Relaxed point defects in Pr3TmO6 (R-3)

Each is one defect in a periodic cell, named by the atoms that it adds and removes. Nearby atoms may have rearranged, and its site needn't be the most stable one. Unless it was free, the lattice is the bulk crystal's, which may come from another functional.

One O vacancy (O35Pr18Tm6, charge +2), loosely relaxed in r2SCAN:
59
Lattice="5.0076 -8.6735 0 -5.0076 -8.6735 0 0 0 -11.6079" pbc="T T T"
O -1.176 -13.115 -10.828
O -0.747 -9.749 -10.763
O 1.974 -11.835 -10.719
O 3.315 -8.433 -10.211
O -3.927 -7.322 -10.245
O 0.655 -1.599 -10.211
Pr 0.951 -8.103 -10.15
Pr -2.438 -5.46 -10.143
Pr 1.513 -3.792 -10.15
Tm 0.017 -11.53 -9.664
Pr -0.93 -14.946 -9.496
Pr 3.502 -10.631 -9.179
Pr -2.531 -9.002 -9.21
O -1.028 -7.143 -9.119
O 1.775 -6.02 -9.088
O -0.623 -4.183 -9.124
O -1.952 -11.312 -8.602
O 0.674 -13.479 -8.542
O 1.21 -10.001 -8.549
Tm 0.035 -5.78 -7.734
O 3.842 -10.201 -6.862
O -3.087 -8.95 -6.899
Pr 1.053 -13.785 -6.267
Pr -2.422 -11.263 -6.334
Pr 1.547 -9.562 -6.274
O 0.661 -7.357 -6.286
O -1.664 -5.533 -6.313
O 1.054 -4.403 -6.3
Tm 0.098 -0.185 -5.653
O -1.03 -13.019 -5.352
O 1.725 -11.808 -5.304
O -0.639 -9.989 -5.327
Pr -1.526 -7.759 -5.337
Pr -0.917 -3.501 -5.281
Pr 2.339 -6.034 -5.155
O 3.119 -8.276 -4.784
O -3.885 -7.059 -4.812
O 0.804 -1.861 -4.655
Tm -0.01 -11.558 -3.882
O -1.23 -7.353 -3.048
O 1.899 -6.013 -2.978
O -0.788 -3.973 -3.003
O 0.638 -13.16 -2.506
O -1.71 -11.334 -2.511
O 1.053 -10.201 -2.524
Pr 2.523 -8.344 -2.394
Pr -3.503 -6.7 -2.435
Pr 0.936 -2.356 -2.352
Tm -0.054 -5.796 -1.888
Pr -1.54 -13.51 -1.494
Pr -0.955 -9.262 -1.46
O -0.673 -15.734 -1.364
Pr 2.436 -11.903 -1.44
O 3.924 -10.03 -1.428
O -3.316 -8.921 -1.439
O 0.763 -7.628 -0.842
O -2.005 -5.544 -0.83
O 1.182 -4.226 -0.814
Tm 0.012 -0.037 -0.024

One O vacancy (O35Pr18Tm6, charge +1, atomic moments summing to 0.3 μB), relaxed in r2SCAN:
59
Lattice="5.0076 -8.6735 0 -5.0076 -8.6735 0 0 0 -11.6079" pbc="T T T"
O -1.182 -13.136 -10.781
O -0.76 -9.745 -10.771
O 1.972 -11.812 -10.75
O 3.309 -8.424 -10.214
Pr 0.944 -8.094 -10.156
O -3.946 -7.308 -10.221
Pr 1.52 -3.798 -10.152
O 0.649 -1.589 -10.209
Pr -2.457 -5.439 -10.147
Tm 0.014 -11.543 -9.669
Pr -0.943 -14.991 -9.337
Pr 3.491 -10.633 -9.183
Pr -2.536 -9.008 -9.199
O -1.049 -7.139 -9.13
O 1.728 -6.017 -9.139
O -0.632 -4.18 -9.129
O 0.736 -13.415 -8.565
O -1.953 -11.314 -8.591
O 1.206 -9.99 -8.564
Tm 0.024 -5.783 -7.741
O 3.83 -10.245 -6.87
O -3.062 -8.948 -6.894
Pr 1.008 -13.815 -6.281
Pr -2.436 -11.247 -6.317
Pr 1.543 -9.575 -6.28
O 0.654 -7.363 -6.299
O -1.687 -5.543 -6.333
O 1.061 -4.42 -6.308
Tm 0.06 -0.129 -5.713
O -1.042 -12.972 -5.31
O 1.712 -11.811 -5.291
O -0.638 -9.982 -5.3
Pr -1.526 -7.76 -5.336
Pr -0.934 -3.499 -5.306
Pr 2.397 -6.075 -5.219
O -3.862 -7.077 -4.773
O 3.09 -8.354 -4.745
O 0.786 -1.841 -4.685
Tm -0.004 -11.566 -3.874
O -1.213 -7.35 -3.047
O 1.932 -6.02 -3.001
O -0.771 -3.968 -3.018
O 0.643 -13.161 -2.479
O -1.707 -11.339 -2.484
O 1.058 -10.209 -2.493
Pr 2.531 -8.341 -2.407
Pr -3.491 -6.7 -2.434
Pr 0.941 -2.332 -2.38
Tm -0.028 -5.789 -1.908
Pr -1.529 -13.533 -1.461
Pr -0.949 -9.26 -1.464
O -0.653 -15.749 -1.408
Pr 2.46 -11.907 -1.448
O 3.939 -10.03 -1.419
O -3.307 -8.914 -1.424
O 0.761 -7.62 -0.846
O -1.982 -5.541 -0.835
O 1.192 -4.215 -0.826
Tm -5 -8.682 -0.016

One Pr vacancy (O36Pr17Tm6, charge -3), loosely relaxed in r2SCAN:
59
Lattice="5.0076 -8.6735 0 -5.0076 -8.6735 0 0 0 -11.6079" pbc="T T T"
Tm 4.994 -8.657 -11.562
O -1.188 -12.725 -11.007
O 1.947 -11.803 -10.826
O -0.742 -9.625 -10.717
O 3.139 -8.786 -10.555
O -3.707 -7.423 -10.439
O 0.641 -1.621 -10.19
Pr 1.041 -8.006 -10.129
Pr -2.56 -5.457 -10.114
Pr 1.617 -3.864 -10.124
Tm 0.01 -11.542 -9.668
Pr 3.448 -10.674 -9.212
Pr -2.528 -8.989 -9.198
O 1.558 -5.969 -9.189
O -0.69 -4.185 -9.139
O -1.141 -7.117 -9.027
O 1.207 -9.902 -8.557
O 0.995 -13.121 -8.519
O -1.937 -11.306 -8.541
Tm -0.025 -5.762 -7.763
O 3.806 -10.242 -6.877
O -3.06 -8.923 -6.856
O -0.758 -15.54 -6.65
Pr 0.86 -13.9 -6.4
Pr -2.487 -11.227 -6.275
Pr 1.536 -9.59 -6.287
O 0.643 -7.373 -6.32
O -1.744 -5.551 -6.289
O 1.039 -4.406 -6.329
Tm 4.99 -8.657 -5.758
Pr 2.474 -6.141 -5.359
O -1.07 -12.899 -5.278
O 1.69 -11.799 -5.28
O -0.644 -9.967 -5.282
Pr -1.543 -7.744 -5.317
Pr -0.972 -3.482 -5.337
O 0.764 -1.867 -4.701
O 3.006 -8.474 -4.643
O -3.768 -7.17 -4.614
Tm 0.012 -11.566 -3.886
O -0.772 -4 -3.065
O -1.181 -7.388 -3.012
O 1.947 -6.05 -3.043
O 0.669 -13.164 -2.494
O -1.696 -11.333 -2.509
O 1.037 -10.212 -2.44
Pr -3.458 -6.731 -2.357
Pr 0.942 -2.339 -2.426
Pr 2.534 -8.338 -2.35
Tm 0.004 -5.791 -1.931
Pr -1.509 -13.52 -1.474
Pr 2.481 -11.897 -1.459
O 3.988 -10.061 -1.521
O -3.301 -8.972 -1.457
O -0.637 -15.751 -1.432
Pr -0.947 -9.283 -1.394
O 0.739 -7.59 -0.846
O -1.944 -5.503 -0.848
O 1.186 -4.233 -0.849

One Pr vacancy (O36Pr17Tm6, charge -2, atomic moments summing to 0.8 μB), loosely relaxed in r2SCAN:
59
Lattice="5.0076 -8.6735 0 -5.0076 -8.6735 0 0 0 -11.6079" pbc="T T T"
Tm -0.005 -17.313 -11.566
O -1.187 -12.751 -10.993
O 1.963 -11.808 -10.817
O -0.743 -9.644 -10.719
O 3.154 -8.761 -10.502
O -3.705 -7.42 -10.417
Pr 1.637 -3.78 -10.167
O 0.646 -1.608 -10.189
Pr 1.008 -8.059 -10.147
Pr -2.559 -5.47 -10.135
Tm 0.019 -11.553 -9.663
Pr 3.45 -10.678 -9.227
Pr -2.525 -8.98 -9.186
O 1.533 -5.937 -9.198
O -0.625 -4.211 -9.163
O -1.094 -7.114 -9.052
O 1.21 -9.915 -8.563
O 1.03 -13.118 -8.516
O -1.93 -11.3 -8.545
Tm -0.055 -5.771 -7.693
O 3.803 -10.256 -6.891
O -3.055 -8.924 -6.858
O -0.766 -15.541 -6.678
Pr 0.86 -13.893 -6.396
Pr -2.485 -11.23 -6.274
Pr 1.534 -9.597 -6.284
O 0.639 -7.374 -6.324
O -1.745 -5.553 -6.289
O 1.036 -4.415 -6.319
Tm 4.99 -8.675 -5.772
O -1.074 -12.904 -5.28
O 1.689 -11.805 -5.282
O -0.647 -9.968 -5.283
Pr -1.553 -7.76 -5.302
Pr 2.474 -6.139 -5.334
Pr -0.975 -3.476 -5.314
O 3.007 -8.474 -4.658
O 0.755 -1.857 -4.707
O -3.791 -7.162 -4.638
Tm 0.007 -11.567 -3.884
O -0.773 -3.994 -3.053
O -1.19 -7.386 -3.011
O 1.944 -6.05 -3.037
O 0.664 -13.164 -2.494
O -1.704 -11.333 -2.509
O 1.036 -10.211 -2.446
Pr 2.533 -8.345 -2.36
Pr -3.466 -6.724 -2.368
Pr 0.936 -2.326 -2.422
Tm -0.002 -5.79 -1.928
Pr -1.51 -13.526 -1.485
Pr 2.478 -11.895 -1.462
O 3.981 -10.052 -1.494
O -0.641 -15.751 -1.428
Pr -0.955 -9.285 -1.405
O -3.308 -8.961 -1.45
O 1.188 -4.226 -0.853
O 0.739 -7.598 -0.841
O -1.951 -5.507 -0.85

One Tm vacancy (O36Pr18Tm5, charge -3), loosely relaxed in r2SCAN:
59
Lattice="5.0076 -8.6735 0 -5.0076 -8.6735 0 0 0 -11.6079" pbc="T T T"
O -1.188 -13.13 -10.795
O 1.956 -11.809 -10.793
O -0.765 -9.75 -10.794
O 3.305 -8.433 -10.212
Pr 0.948 -8.102 -10.153
O -3.952 -7.315 -10.205
O 0.646 -1.591 -10.207
Pr -2.483 -5.443 -10.148
Pr 1.537 -3.8 -10.148
Tm 0.001 -11.561 -9.684
Pr -0.946 -15.005 -9.202
Pr 3.456 -10.66 -9.204
Pr -2.505 -9.019 -9.206
O -1.049 -7.127 -9.247
O 1.694 -6.02 -9.243
O -0.639 -4.196 -9.246
O 0.796 -13.355 -8.623
O -1.95 -11.353 -8.622
O 1.157 -9.977 -8.622
Tm 0.002 -5.779 -7.79
O -0.933 -15.179 -6.981
O 3.599 -10.57 -6.983
O -2.658 -8.945 -6.983
O 0.616 -7.384 -6.457
O -1.697 -5.509 -6.459
O 1.082 -4.443 -6.458
Pr 0.901 -13.878 -6.243
Pr -2.456 -11.184 -6.238
Pr 1.559 -9.626 -6.242
Pr -1.557 -7.715 -5.371
Pr 2.458 -6.157 -5.372
Pr -0.898 -3.462 -5.364
O -1.079 -12.899 -5.153
O 1.701 -11.831 -5.15
O -0.613 -9.957 -5.154
O 2.659 -8.397 -4.627
O -3.596 -6.773 -4.627
O 0.937 -2.161 -4.629
Tm 0.001 -11.563 -3.82
O -1.154 -7.364 -2.989
O 1.952 -5.99 -2.988
O -0.795 -3.987 -2.987
O 0.641 -13.145 -2.363
O -1.692 -11.322 -2.367
O 1.051 -10.214 -2.363
Pr 2.509 -8.324 -2.403
Pr -3.454 -6.681 -2.406
Pr 0.946 -2.337 -2.411
Tm 0.001 -5.779 -1.925
Pr -1.536 -13.543 -1.462
Pr 2.485 -11.899 -1.463
Pr -0.946 -9.24 -1.457
O -0.643 -15.751 -1.403
O 3.954 -10.027 -1.403
O -3.303 -8.909 -1.398
O 0.766 -7.592 -0.817
O -1.954 -5.532 -0.817
O 1.19 -4.21 -0.815
Tm -5.007 -8.671 -0.001

One Tm vacancy (O36Pr18Tm5, charge -2, atomic moments summing to 0.9 μB), loosely relaxed in r2SCAN:
59
Lattice="5.0076 -8.6735 0 -5.0076 -8.6735 0 0 0 -11.6079" pbc="T T T"
O -1.192 -13.134 -10.791
O 1.96 -11.81 -10.788
O -0.762 -9.75 -10.793
O 3.305 -8.431 -10.211
Pr 0.948 -8.103 -10.152
O -3.951 -7.315 -10.207
O 0.644 -1.591 -10.206
Pr -2.48 -5.448 -10.15
Pr 1.533 -3.797 -10.147
Tm 0.002 -11.561 -9.687
Pr -0.941 -15.006 -9.215
Pr 3.457 -10.661 -9.22
Pr -2.505 -9.015 -9.214
O -1.045 -7.127 -9.234
O 1.697 -6.018 -9.221
O -0.641 -4.195 -9.231
O 0.797 -13.358 -8.624
O -1.951 -11.352 -8.621
O 1.164 -9.981 -8.617
Tm -0.002 -5.778 -7.794
O -0.93 -15.189 -6.973
O 3.597 -10.563 -6.971
O -2.66 -8.949 -6.983
O 0.621 -7.373 -6.443
O -1.694 -5.517 -6.434
O 1.069 -4.439 -6.429
Pr 0.907 -13.868 -6.27
Pr -2.446 -11.184 -6.257
Pr 1.542 -9.615 -6.246
Pr -1.54 -7.729 -5.365
Pr 2.448 -6.156 -5.352
Pr -0.905 -3.473 -5.342
O -1.066 -12.902 -5.181
O 1.697 -11.825 -5.176
O -0.617 -9.969 -5.168
O 2.659 -8.393 -4.627
O -3.595 -6.778 -4.639
O 0.932 -2.152 -4.636
Tm 0.004 -11.564 -3.816
O -1.162 -7.36 -2.993
O 1.953 -5.99 -2.989
O -0.794 -3.983 -2.986
O 0.644 -13.146 -2.378
O -1.694 -11.324 -2.389
O 1.048 -10.215 -2.375
Pr 2.508 -8.326 -2.395
Pr -3.454 -6.681 -2.39
Pr 0.944 -2.335 -2.394
Tm 0.001 -5.779 -1.923
Pr -1.532 -13.544 -1.462
Pr 2.483 -11.894 -1.46
Pr -0.946 -9.239 -1.458
O -0.642 -15.75 -1.403
O 3.954 -10.026 -1.403
O -3.302 -8.91 -1.399
O 0.764 -7.591 -0.818
O -1.958 -5.531 -0.822
O 1.194 -4.208 -0.818
Tm -5.006 -8.671 -0.001

One interstitial O atom (O37Pr18Tm6, charge -1, atomic moments summing to 0.9 μB), loosely relaxed in r2SCAN:
61
Lattice="5.0076 -8.6735 0 -5.0076 -8.6735 0 0 0 -11.6079" pbc="T T T"
O -1.169 -13.142 -10.767
O 1.954 -11.799 -10.766
O -0.768 -9.767 -10.768
O 3.243 -8.451 -10.398
O -3.922 -7.245 -10.426
O 0.697 -1.666 -10.435
Pr 0.906 -8.117 -10.145
Pr -2.466 -5.402 -10.145
Pr 1.575 -3.843 -10.15
Tm 0.004 -11.566 -9.659
Pr -2.66 -8.981 -9.169
Pr -0.899 -15.161 -9.141
Pr 3.574 -10.558 -9.145
O -1.101 -7.134 -9.12
O 1.726 -6.076 -9.11
O -0.606 -4.154 -9.122
O 0.758 -13.424 -8.559
O -1.985 -11.285 -8.562
O 1.238 -9.988 -8.559
O -4.985 -8.686 -8.428
Tm 0 -5.785 -7.738
O -0.81 -15.412 -6.794
O 3.74 -10.34 -6.796
O -2.952 -8.937 -6.81
O 0.64 -7.379 -6.324
O -1.706 -5.542 -6.33
O 1.054 -4.424 -6.326
Pr 0.938 -13.85 -6.246
Pr -2.457 -11.237 -6.247
Pr 1.508 -9.609 -6.248
Tm 4.995 -8.669 -5.934
Pr -1.523 -7.742 -5.305
Pr 2.452 -6.109 -5.305
Pr -0.941 -3.49 -5.296
O -1.069 -12.905 -5.217
O 1.695 -11.814 -5.211
O -0.638 -9.968 -5.223
O 3.027 -8.422 -4.733
O -3.809 -7.088 -4.728
O 0.771 -1.832 -4.729
Tm -0.005 -11.562 -3.824
O -1.187 -7.343 -3.019
O 1.946 -6.033 -3.014
O -0.76 -3.973 -3.01
O 0.657 -13.149 -2.429
O -1.705 -11.342 -2.428
O 1.037 -10.197 -2.428
Pr 2.516 -8.336 -2.435
Pr -3.467 -6.689 -2.432
Pr 0.949 -2.327 -2.434
Tm 0 -5.783 -1.907
O -0.649 -15.76 -1.511
O 3.952 -10.027 -1.512
O -3.307 -8.908 -1.507
Pr -1.519 -13.553 -1.431
Pr 2.478 -11.881 -1.436
Pr -0.963 -9.255 -1.427
O 0.737 -7.607 -0.824
O -1.948 -5.502 -0.829
O 1.215 -4.241 -0.828
Tm 0 -0.003 -0.098

One interstitial Pr atom (O36Pr19Tm6, charge +3), loosely relaxed in r2SCAN:
61
Lattice="5.0076 -8.6735 0 -5.0076 -8.6735 0 0 0 -11.6079" pbc="T T T"
Tm 5.007 -8.673 -11.6
O -1.264 -13.022 -10.865
O 1.895 -11.93 -10.865
O -0.629 -9.748 -10.867
Pr 1.026 -8.037 -10.194
Pr -2.465 -5.55 -10.19
Pr 1.432 -3.766 -10.191
O 3.377 -8.39 -10.009
O -3.952 -7.402 -10.001
O 0.57 -1.553 -10.01
Tm 0.001 -11.568 -9.74
Pr -1.039 -14.711 -9.378
Pr 3.245 -10.884 -9.383
Pr -2.206 -9.095 -9.391
O -0.968 -7.177 -9.193
O 1.688 -5.923 -9.188
O -0.726 -4.248 -9.188
O 0.756 -13.357 -8.629
O -1.932 -11.321 -8.629
O 1.173 -10.018 -8.625
Pr -5.001 -8.671 -8.196
Tm -0.002 -5.784 -7.731
O -0.743 -15.595 -6.92
O 3.861 -10.19 -6.92
O -3.118 -8.914 -6.916
O 0.659 -7.376 -6.352
O -1.711 -5.559 -6.353
O 1.046 -4.416 -6.351
Pr 0.95 -13.865 -6.313
Pr -2.466 -11.245 -6.307
Pr 1.515 -9.592 -6.305
O -1.06 -12.935 -5.338
O 1.717 -11.805 -5.333
O -0.653 -9.966 -5.338
Pr -1.497 -7.741 -5.311
Pr 2.444 -6.098 -5.312
Pr -0.944 -3.507 -5.306
Tm -0.002 -0.003 -5.281
O 3.017 -8.421 -4.625
O -3.795 -7.08 -4.623
O 0.779 -1.848 -4.624
Tm 0.001 -11.567 -3.928
O -1.193 -7.357 -3.034
O 1.962 -6.032 -3.034
O -0.767 -3.965 -3.032
O 0.639 -13.175 -2.526
O -1.714 -11.312 -2.532
O 1.074 -10.207 -2.53
Pr 2.513 -8.328 -2.339
Pr -3.459 -6.69 -2.339
Pr 0.945 -2.336 -2.343
Tm 0.001 -5.783 -1.946
Pr -1.542 -13.505 -1.55
Pr 2.454 -11.927 -1.551
Pr -0.906 -9.258 -1.548
O -0.641 -15.727 -1.277
O 3.929 -10.039 -1.277
O -3.28 -8.93 -1.269
O 0.787 -7.592 -0.843
O -1.959 -5.554 -0.845
O 1.176 -4.2 -0.843

One interstitial Pr atom (O36Pr19Tm6, charge +2, atomic moments summing to 0.6 μB), loosely relaxed in r2SCAN:
61
Lattice="5.0076 -8.6735 0 -5.0076 -8.6735 0 0 0 -11.6079" pbc="T T T"
Tm 5.006 -8.672 -11.51
O -1.276 -13.006 -10.879
O 1.888 -11.951 -10.88
O -0.607 -9.743 -10.882
Pr 1.042 -8.04 -10.216
Pr -2.476 -5.561 -10.21
Pr 1.432 -3.753 -10.214
O 3.384 -8.397 -9.916
O -3.963 -7.405 -9.905
O 0.573 -1.543 -9.915
Tm 0.001 -11.567 -9.764
Pr -1.035 -14.718 -9.381
Pr 3.246 -10.877 -9.385
Pr -2.216 -9.097 -9.394
O -0.956 -7.178 -9.237
O 1.682 -5.913 -9.232
O -0.731 -4.259 -9.234
O 0.765 -13.343 -8.649
O -1.923 -11.337 -8.649
O 1.156 -10.016 -8.646
Pr -5.005 -8.672 -8.034
Tm -0.001 -5.785 -7.778
O -0.794 -15.488 -6.961
O 3.798 -10.293 -6.961
O -3.001 -8.921 -6.96
O 0.645 -7.378 -6.4
O -1.705 -5.549 -6.404
O 1.054 -4.426 -6.403
Pr 0.948 -13.84 -6.33
Pr -2.442 -11.253 -6.326
Pr 1.5 -9.61 -6.328
O -1.061 -12.93 -5.318
O 1.713 -11.807 -5.314
O -0.645 -9.967 -5.321
Pr -1.493 -7.731 -5.344
Pr 2.432 -6.096 -5.348
Pr -0.942 -3.521 -5.342
Tm 0.001 -0.003 -5.068
O 2.936 -8.423 -4.708
O -3.758 -7.004 -4.706
O 0.823 -1.922 -4.708
Tm 0 -11.567 -3.913
O -1.22 -7.358 -3.046
O 1.974 -6.056 -3.046
O -0.751 -3.938 -3.044
O 0.615 -13.201 -2.522
O -1.727 -11.281 -2.528
O 1.107 -10.21 -2.527
Pr 2.606 -8.35 -2.365
Pr -3.52 -6.756 -2.368
Pr 0.919 -2.243 -2.37
Tm 0.001 -5.782 -1.964
Pr 2.457 -11.955 -1.552
Pr -1.571 -13.496 -1.548
Pr -0.889 -9.242 -1.547
O -0.664 -15.69 -1.129
O 3.908 -10.079 -1.123
O -3.236 -8.924 -1.115
O 0.821 -7.588 -0.871
O -1.974 -5.586 -0.87
O 1.152 -4.171 -0.869

One interstitial Tm atom (O36Pr18Tm7, charge +3), loosely relaxed in r2SCAN:
61
Lattice="5.0076 -8.6735 0 -5.0076 -8.6735 0 0 0 -11.6079" pbc="T T T"
Tm 0.001 0.001 -11.555
O -1.271 -13.021 -10.867
O 1.898 -11.937 -10.867
O -0.624 -9.74 -10.868
Pr 1.039 -8.043 -10.185
Pr -2.476 -5.558 -10.182
Pr 1.432 -3.752 -10.184
O 3.415 -8.398 -9.888
O -3.976 -7.429 -9.877
O 0.561 -1.515 -9.887
Tm 0.002 -11.566 -9.761
Pr -1.04 -14.716 -9.331
Pr 3.25 -10.881 -9.336
Pr -2.208 -9.093 -9.34
O -0.951 -7.175 -9.195
O 1.68 -5.908 -9.189
O -0.733 -4.262 -9.189
O 0.771 -13.342 -8.628
O -1.926 -11.344 -8.627
O 1.153 -10.012 -8.624
Tm -5.005 -8.672 -8.256
Tm -0.001 -5.784 -7.73
O -0.671 -15.691 -7.019
O 3.907 -10.082 -7.022
O -3.237 -8.925 -7.02
Pr 0.962 -13.885 -6.332
Pr -2.492 -11.243 -6.328
Pr 1.527 -9.571 -6.326
O 0.652 -7.371 -6.339
O -1.704 -5.556 -6.34
O 1.045 -4.424 -6.337
O -1.054 -12.949 -5.373
O 1.724 -11.79 -5.367
O -0.669 -9.966 -5.372
Tm -0.001 -0.002 -5.379
Pr -1.512 -7.746 -5.311
Pr 2.455 -6.111 -5.313
Pr -0.941 -3.493 -5.306
O 3.028 -8.417 -4.641
O -3.795 -7.091 -4.64
O 0.769 -1.842 -4.641
Tm 0 -11.567 -3.951
O -1.2 -7.357 -3.042
O 1.965 -6.038 -3.042
O -0.763 -3.959 -3.04
O 0.633 -13.177 -2.542
O -1.714 -11.306 -2.547
O 1.078 -10.211 -2.546
Pr 2.527 -8.337 -2.343
Pr -3.472 -6.697 -2.345
Pr 0.945 -2.32 -2.348
Tm 0.001 -5.784 -1.946
Pr -1.545 -13.5 -1.538
Pr 2.449 -11.932 -1.539
Pr -0.9 -9.26 -1.535
O -0.641 -15.73 -1.235
O 3.932 -10.039 -1.233
O -3.283 -8.927 -1.229
O 0.803 -7.594 -0.846
O -1.969 -5.568 -0.848
O 1.169 -4.185 -0.847

One interstitial Tm atom (O36Pr18Tm7, charge +2, atomic moments summing to 0.5 μB), relaxed in r2SCAN:
61
Lattice="5.0076 -8.6735 0 -5.0076 -8.6735 0 0 0 -11.6079" pbc="T T T"
Tm 5.007 -8.671 -11.472
O -1.288 -13.002 -10.876
O 1.888 -11.961 -10.876
O -0.597 -9.734 -10.878
Pr 1.055 -8.04 -10.206
Pr -2.484 -5.567 -10.205
Pr 1.425 -3.741 -10.207
Tm 0.001 -11.567 -9.778
O 3.416 -8.402 -9.812
O -3.981 -7.428 -9.801
O 0.563 -1.513 -9.811
Pr 3.251 -10.878 -9.354
Pr -2.216 -9.096 -9.357
Pr -1.037 -14.721 -9.346
O -0.946 -7.18 -9.231
O 1.68 -5.9 -9.223
O -0.74 -4.267 -9.225
O 0.764 -13.339 -8.646
O -1.92 -11.341 -8.647
O 1.154 -10.018 -8.645
Tm -5.004 -8.673 -8.144
Tm -0.002 -5.785 -7.77
O -0.705 -15.648 -7.005
O 3.888 -10.134 -7.008
O -3.183 -8.915 -7.006
O 0.639 -7.374 -6.389
O -1.698 -5.545 -6.392
O 1.056 -4.435 -6.389
Pr 0.959 -13.873 -6.341
Pr -2.479 -11.241 -6.342
Pr 1.521 -9.582 -6.341
O -1.057 -12.944 -5.367
O 1.723 -11.793 -5.359
O -0.663 -9.965 -5.366
Pr -1.511 -7.737 -5.343
Pr 2.448 -6.118 -5.344
Pr -0.934 -3.501 -5.342
Tm 0.001 -0.002 -5.221
O 2.943 -8.42 -4.718
O -3.754 -7.015 -4.717
O 0.813 -1.919 -4.719
Tm -0.001 -11.566 -3.946
O -1.226 -7.365 -3.056
O 1.982 -6.055 -3.057
O -0.755 -3.931 -3.056
O -1.725 -11.269 -2.553
O 1.117 -10.221 -2.552
O 0.605 -13.204 -2.548
Pr 2.618 -8.354 -2.377
Pr -3.534 -6.764 -2.376
Pr 0.917 -2.228 -2.377
Tm 0.001 -5.783 -1.969
Pr -1.576 -13.485 -1.541
Pr 2.45 -11.972 -1.541
Pr -0.873 -9.243 -1.541
O -0.665 -15.687 -1.078
O 3.903 -10.081 -1.07
O -3.231 -8.925 -1.062
O 0.83 -7.584 -0.864
O -1.974 -5.597 -0.865
O 1.145 -4.168 -0.864

O in place of one Pr atom (O37Pr17Tm6, charge +1), loosely relaxed in r2SCAN:
60
Lattice="5.0076 -8.6735 0 -5.0076 -8.6735 0 0 0 -11.6079" pbc="T T T"
Tm -4.947 -8.607 -11.574
O -1.173 -12.774 -10.956
O 2.03 -11.815 -10.778
O -0.673 -9.676 -10.743
O 3.207 -8.776 -10.497
O -3.646 -7.423 -10.375
Pr 1.009 -8.143 -10.177
Pr -2.452 -5.472 -10.156
Pr 1.645 -3.732 -10.155
O 0.733 -1.607 -10.201
Tm 0.063 -11.59 -9.654
Pr 3.522 -10.722 -9.193
Pr -2.45 -8.978 -9.168
O -0.475 -4.27 -9.181
O -0.92 -7.124 -9.104
O 2.049 -6.152 -8.786
O 1.253 -9.932 -8.575
O 3.397 -6.609 -8.61
O 1.07 -13.177 -8.549
O -1.891 -11.292 -8.543
Tm -0.054 -5.772 -7.633
O 3.756 -6.78 -7.261
O 3.803 -10.251 -6.87
O -3.083 -8.936 -6.881
Pr 0.918 -13.818 -6.4
Pr -2.473 -11.237 -6.294
Pr 1.524 -9.566 -6.297
O 0.6 -7.358 -6.253
O -1.726 -5.543 -6.327
O 1.008 -4.404 -6.268
Tm 0.02 -0.118 -5.746
O -1.071 -12.965 -5.324
O 1.666 -11.832 -5.342
O -0.665 -9.983 -5.31
Pr -1.576 -7.774 -5.308
Pr -0.989 -3.475 -5.276
Pr 2.357 -6.065 -5.204
O -3.919 -7.063 -4.812
O 3.064 -8.344 -4.745
O 0.734 -1.807 -4.686
Tm -0.006 -11.575 -3.898
O -1.228 -7.362 -3.036
O 1.912 -6.035 -2.979
O -0.784 -3.965 -3.016
O 0.649 -13.147 -2.5
O -1.711 -11.333 -2.515
O 1.04 -10.199 -2.506
Pr -3.507 -6.692 -2.458
Pr 2.545 -8.333 -2.386
Pr 0.939 -2.34 -2.38
Tm -0.032 -5.779 -1.899
O -3.313 -8.933 -1.483
O -0.63 -15.752 -1.442
Pr -1.504 -13.53 -1.443
Pr 2.446 -11.89 -1.445
O 3.98 -10.029 -1.436
Pr -0.964 -9.258 -1.45
O 0.753 -7.616 -0.851
O -1.999 -5.518 -0.873
O 1.186 -4.228 -0.81

O in place of one Pr atom (O37Pr17Tm6, charge -1), loosely relaxed in r2SCAN:
60
Lattice="5.0076 -8.6735 0 -5.0076 -8.6735 0 0 0 -11.6079" pbc="T T T"
Tm -4.98 -8.632 -11.561
O -1.184 -12.798 -10.965
O 2.015 -11.839 -10.813
O -0.651 -9.68 -10.751
O 3.212 -8.814 -10.485
O -3.622 -7.445 -10.42
Pr 1.08 -8.133 -10.159
Pr -2.465 -5.494 -10.157
O 0.743 -1.644 -10.222
Pr 1.647 -3.781 -10.138
Tm 0.058 -11.612 -9.677
Pr 3.5 -10.72 -9.226
Pr -2.432 -8.985 -9.217
O -0.494 -4.278 -9.184
O -0.916 -7.132 -9.099
O -1.898 -11.309 -8.553
O 1.241 -9.949 -8.57
O 2.015 -6.204 -8.637
O 1.09 -13.175 -8.547
O 3.481 -6.156 -8.339
Tm -0.041 -5.786 -7.651
O 3.862 -6.878 -7.08
O 3.792 -10.27 -6.885
O -3.089 -8.924 -6.912
Pr 0.874 -13.835 -6.42
Pr -2.489 -11.229 -6.31
Pr 1.516 -9.564 -6.306
O -1.743 -5.543 -6.327
O 0.993 -4.389 -6.27
O 0.565 -7.364 -6.215
Tm -0.019 -0.076 -5.807
O -1.092 -12.937 -5.323
O 1.65 -11.822 -5.347
O -0.681 -9.977 -5.32
Pr -1.6 -7.77 -5.31
Pr 2.363 -6.074 -5.254
Pr -1.004 -3.468 -5.301
O -3.924 -7.074 -4.79
O 3.049 -8.374 -4.731
O 0.723 -1.783 -4.724
Tm -0.017 -11.568 -3.9
O -0.77 -3.983 -3.052
O -1.224 -7.364 -3.042
O 1.929 -6.035 -3.006
O 0.652 -13.153 -2.518
O -1.709 -11.333 -2.52
O 1.04 -10.198 -2.51
Pr 2.55 -8.343 -2.378
Pr -3.499 -6.711 -2.429
Pr 0.932 -2.324 -2.414
Tm -0.019 -5.788 -1.913
Pr -1.51 -13.52 -1.457
Pr 2.47 -11.887 -1.47
O 3.982 -10.042 -1.508
O -3.306 -8.947 -1.487
O -0.632 -15.749 -1.43
Pr -0.953 -9.265 -1.433
O -1.983 -5.515 -0.888
O 0.759 -7.599 -0.844
O 1.179 -4.229 -0.82
